Relaxed structures: MgS0.4375Se0.5625/MgS0.5Se0.375Te0.125 on MgS0.5Se0.375Te0.125(001)

Each layer is strained to the substrate's lattice, and an alloy is one quasirandom cell.

Bulk MgS0.4375Se0.5625, strained in its (001) plane (16 Mg, 7 S and 9 Se atoms), relaxed in r2SCAN+rVV10:
32
Lattice="8.2802 0 0 0 8.2802 0 0 0 11.4822" pbc="T T T"
Mg 0.002 4.141 0.581
Mg 4.134 4.082 0.642
Mg 0.057 8.279 0.636
Mg 4.072 0.065 0.712
S 2.041 0.022 2.104
Se 6.228 0.02 2.116
Se 2.046 4.122 2.107
Se 6.227 4.121 2.115
Mg 2.066 6.271 3.497
Mg 2.007 2.012 3.559
Mg 6.21 6.211 3.606
Mg 6.271 2.069 3.665
S 0.037 2.057 5.04
Se 4.101 2.064 5.042
Se 0.036 6.212 5.056
Se 4.099 6.218 5.051
Mg 0.059 0.062 6.483
Mg 0.101 4.063 6.471
Mg 4.079 4.137 6.545
Mg 4.075 0.003 6.553
S 2.043 0.029 7.941
Se 6.229 0.03 7.929
S 2.06 4.113 7.95
Se 6.247 4.11 7.922
Mg 2.067 2.069 9.349
Mg 2.006 6.213 9.251
Mg 6.274 6.213 9.369
Mg 6.212 2.067 9.464
S 0.031 2.057 10.748
S 4.106 2.056 10.745
S 0.034 6.224 10.734
Se 4.105 6.231 10.732

Bulk MgS0.5Se0.375Te0.125, strained in its (001) plane (16 Mg, 8 S, 6 Se and 2 Te atoms), relaxed in r2SCAN+rVV10:
32
Lattice="8.2802 0 0 0 8.2802 0 0 0 11.6672" pbc="T T T"
Mg 0.064 4.143 0.592
Mg 4.077 4.2 0.703
Mg 0.002 8.272 0.674
Mg 4.138 8.219 0.799
S 2.02 4.167 2.066
Se 6.262 4.164 2.069
S 2.016 8.255 2.079
S 6.265 8.256 2.078
Mg 1.966 2.073 3.378
Mg 6.325 2.008 3.467
Mg 1.899 6.209 3.469
Mg 6.383 6.272 3.536
Se 0.034 2.048 5.06
Te 4.12 2.053 5.062
S 0.025 6.228 5.058
Te 4.121 6.233 5.062
Mg 0.001 4.201 6.479
Mg 0.08 8.212 6.544
Mg 4.142 4.144 6.795
Mg 4.081 0.002 6.855
Se 1.984 4.16 8.136
Se 6.297 4.171 8.142
S 1.996 8.259 8.133
Se 6.298 8.253 8.126
Mg 1.961 2.006 9.527
Mg 6.274 2.067 9.587
Mg 2.063 6.273 9.589
Mg 6.217 6.218 9.685
S 0.005 2.044 10.989
Se 4.103 2.041 10.971
S 0.03 6.235 10.978
S 4.115 6.239 10.985

A superlattice of the two layers (48 Mg, 21 S, 23 Se and 4 Te atoms), relaxed in r2SCAN:
96
Lattice="8.2802 0 0 0 8.2802 0 0 0 34.724" pbc="T T T"
Mg 8.272 4.195 0.546
Mg 0.069 8.227 0.625
Mg 4.075 0.017 0.928
Mg 4.148 4.126 0.854
S 1.986 0.004 2.196
Se 6.294 0.006 2.2
Se 1.98 4.136 2.176
Se 6.299 4.134 2.206
Mg 1.969 2.014 3.615
Mg 2.031 6.266 3.587
Mg 6.304 2.066 3.717
Mg 6.241 6.213 3.685
S 0.035 2.061 5.119
Se 4.101 2.063 5.054
Se 4.102 6.217 5.089
Se 0.034 6.217 5.159
Mg 0.066 0.076 6.548
Mg 0.075 4.061 6.534
Mg 4.069 0.012 6.58
Mg 4.067 4.129 6.569
S 2.054 0.027 7.979
Se 6.221 0.026 7.963
S 2.056 4.114 7.977
Se 6.224 4.113 7.965
Mg 2.002 6.21 9.279
Mg 2.067 2.07 9.356
Mg 6.276 6.216 9.408
Mg 6.211 2.062 9.484
S 4.102 2.06 10.747
S 0.038 2.06 10.755
S 0.039 6.221 10.758
Se 4.1 6.222 10.753
Mg 0.07 0.005 12.118
Mg 0.022 4.137 12.075
Mg 4.122 4.071 12.134
Mg 4.07 0.072 12.179
S 2.054 0.03 13.571
Se 6.225 0.03 13.56
Se 2.055 4.111 13.611
Se 6.227 4.11 13.573
Mg 6.194 6.215 15.014
Mg 2.087 6.288 14.953
Mg 2.018 1.991 15.05
Mg 6.263 2.063 15.111
Se 0.021 6.236 16.442
S 0.02 2.043 16.473
Se 4.12 2.042 16.533
Se 4.119 6.237 16.507
Mg 0.069 4.088 17.821
Mg 0.002 0.051 17.897
Mg 4.072 4.15 17.982
Mg 4.137 8.268 18.064
S 2.003 4.143 19.316
Se 6.276 4.146 19.314
S 2.002 8.276 19.32
S 6.277 8.276 19.314
Mg 1.952 2.071 20.645
Mg 6.332 2.003 20.715
Mg 1.891 6.209 20.677
Mg 6.391 6.28 20.748
Se 0.026 2.048 22.314
Te 4.12 2.051 22.29
S 0.025 6.231 22.274
Te 4.119 6.23 22.258
Mg 0.003 4.216 23.701
Mg 0.077 8.201 23.77
Mg 4.143 4.151 23.997
Mg 4.076 8.27 24.055
Se 1.991 4.165 25.342
Se 6.292 4.166 25.344
S 1.999 8.254 25.334
Se 6.288 8.254 25.327
Mg 1.985 2 26.714
Mg 6.287 2.063 26.789
Mg 2.055 6.28 26.787
Mg 6.22 6.218 26.864
S 0.024 2.046 28.168
Se 4.113 2.044 28.163
S 0.024 6.234 28.154
S 4.114 6.235 28.16
Mg 0.068 4.149 29.429
Mg 0.006 8.271 29.501
Mg 4.069 4.209 29.552
Mg 4.132 8.209 29.629
S 2.014 4.171 30.902
Se 6.262 4.173 30.895
S 2.012 8.249 30.905
S 6.265 8.249 30.888
Mg 1.958 2.071 32.191
Mg 6.325 2.001 32.255
Mg 1.894 6.21 32.294
Mg 6.387 6.283 32.357
Te 4.122 2.046 33.843
Se 0.022 2.046 33.851
S 0.021 6.235 33.874
Te 4.122 6.236 33.875
